Relaxed surfaces of Mg4Rh6CuAs6 (Im-3m)

Miller indices refer to the conventional cell with roughly a = 8.1 Å. A slab's termination, or an adsorbate's site, needn't be the most stable one. Unless it was free, the lattice is the bulk crystal's, which may come from another functional.

A (111) slab (48 As, 8 Cu, 32 Mg and 48 Rh atoms), relaxed in RPBE with the first 95 atoms held:
136
Lattice="11.6818 0 0 0 20.2335 0 0 0 23.8782" pbc="T T F"
Cu 0 20.23 6.592
As 2.005 5.608 6.694
As 9.677 5.608 6.694
As 0 9.063 6.689
As 3.851 15.691 6.693
As 7.831 15.691 6.693
As 5.841 19.156 6.701
Mg 5.841 3.376 6.872
Mg 0 13.486 6.875
Rh 4.408 0.818 7.216
Rh 7.274 0.818 7.216
Rh 2.913 3.416 7.219
Rh 8.768 3.416 7.219
Rh 4.358 5.903 7.226
Rh 7.323 5.903 7.226
Rh 1.446 10.94 7.229
Rh 10.236 10.94 7.229
Rh 2.932 13.505 7.225
Rh 8.75 13.505 7.225
Rh 1.499 16.001 7.219
Rh 10.183 16.001 7.219
As 1.946 1.128 7.331
As 9.736 1.128 7.331
Mg 0 3.529 7.266
As 5.841 7.94 7.337
Mg 2.82 8.378 7.266
Mg 8.862 8.378 7.266
As 3.951 11.203 7.336
As 7.73 11.203 7.336
Mg 5.841 13.593 7.266
As 0 17.98 7.33
Mg 3.044 18.47 7.267
Mg 8.638 18.47 7.267
Cu 0 6.747 8.167
Cu 5.841 16.858 8.16
As 3.974 2.294 9.165
As 7.708 2.294 9.165
As 5.841 5.528 9.165
As 1.867 12.411 9.165
As 9.815 12.411 9.165
As 0 15.645 9.165
Mg 0 0 9.497
Rh 2.92 0 9.497
Mg 5.841 0 9.497
Rh 8.761 0 9.497
Rh 1.46 2.529 9.497
Rh 10.222 2.529 9.497
Mg 2.92 5.058 9.497
Mg 8.761 5.058 9.497
Rh 4.381 7.588 9.497
Rh 7.301 7.588 9.497
Mg 0 10.117 9.497
Rh 2.92 10.117 9.497
Mg 5.841 10.117 9.497
Rh 8.761 10.117 9.497
Rh 4.381 12.646 9.497
Rh 7.301 12.646 9.497
Mg 2.92 15.175 9.497
Mg 8.761 15.175 9.497
Rh 1.46 17.704 9.497
Rh 10.222 17.704 9.497
As 0 4.589 9.829
As 1.867 7.822 9.829
As 9.815 7.822 9.829
As 5.841 14.706 9.829
As 3.974 17.939 9.829
As 7.708 17.939 9.829
Cu 5.841 3.372 10.689
Cu 0 13.489 10.689
As 0 2.156 11.549
As 3.974 9.039 11.549
As 7.708 9.039 11.549
As 5.841 12.272 11.549
As 1.867 19.156 11.549
As 9.815 19.156 11.549
Mg 2.92 1.686 11.881
Mg 8.761 1.686 11.881
Rh 1.46 4.215 11.881
Rh 10.222 4.215 11.881
Mg 0 6.745 11.881
Rh 2.92 6.745 11.881
Mg 5.841 6.745 11.881
Rh 8.761 6.745 11.881
Rh 1.46 9.274 11.881
Rh 10.222 9.274 11.881
Mg 2.92 11.803 11.881
Mg 8.761 11.803 11.881
Rh 4.381 14.332 11.881
Rh 7.301 14.332 11.881
Mg 0 16.861 11.881
Rh 2.92 16.861 11.881
Mg 5.841 16.861 11.881
Rh 8.761 16.861 11.881
Rh 4.381 19.39 11.881
Rh 7.301 19.39 11.881
As 5.841 1.237 12.183
As 3.975 4.446 12.187
As 7.707 4.446 12.187
As 0 11.336 12.19
As 1.847 14.561 12.181
As 9.834 14.561 12.182
Cu 0.002 0.004 13.227
As 1.897 5.672 14.029
As 9.784 5.669 14.03
As 0.001 8.915 14.014
As 3.9 15.72 14.027
As 7.781 15.721 14.027
As 5.841 19.12 14.043
Rh 4.346 0.867 14.142
Rh 7.336 0.866 14.143
Mg 0 3.275 14.11
Rh 2.906 3.359 14.142
Rh 8.776 3.356 14.141
Mg 3.121 8.544 14.107
Mg 8.565 8.537 14.105
Mg 5.837 13.211 14.103
Rh 1.434 16.041 14.147
Rh 10.248 16.042 14.146
Mg 2.8 18.621 14.109
Mg 8.883 18.621 14.108
Rh 4.396 5.903 14.157
Rh 7.284 5.901 14.157
Rh 1.469 10.963 14.162
Rh 10.214 10.96 14.164
Rh 2.9 13.448 14.158
Rh 8.776 13.449 14.159
Mg 5.841 3.363 14.476
Mg 11.679 13.502 14.471
Cu 5.842 10.11 14.621
As 1.998 1.175 14.69
As 9.684 1.172 14.69
As 0.001 17.927 14.681
Cu 5.84 16.866 14.778
As 5.841 7.675 14.928
As 3.725 11.321 14.934
As 7.957 11.318 14.932
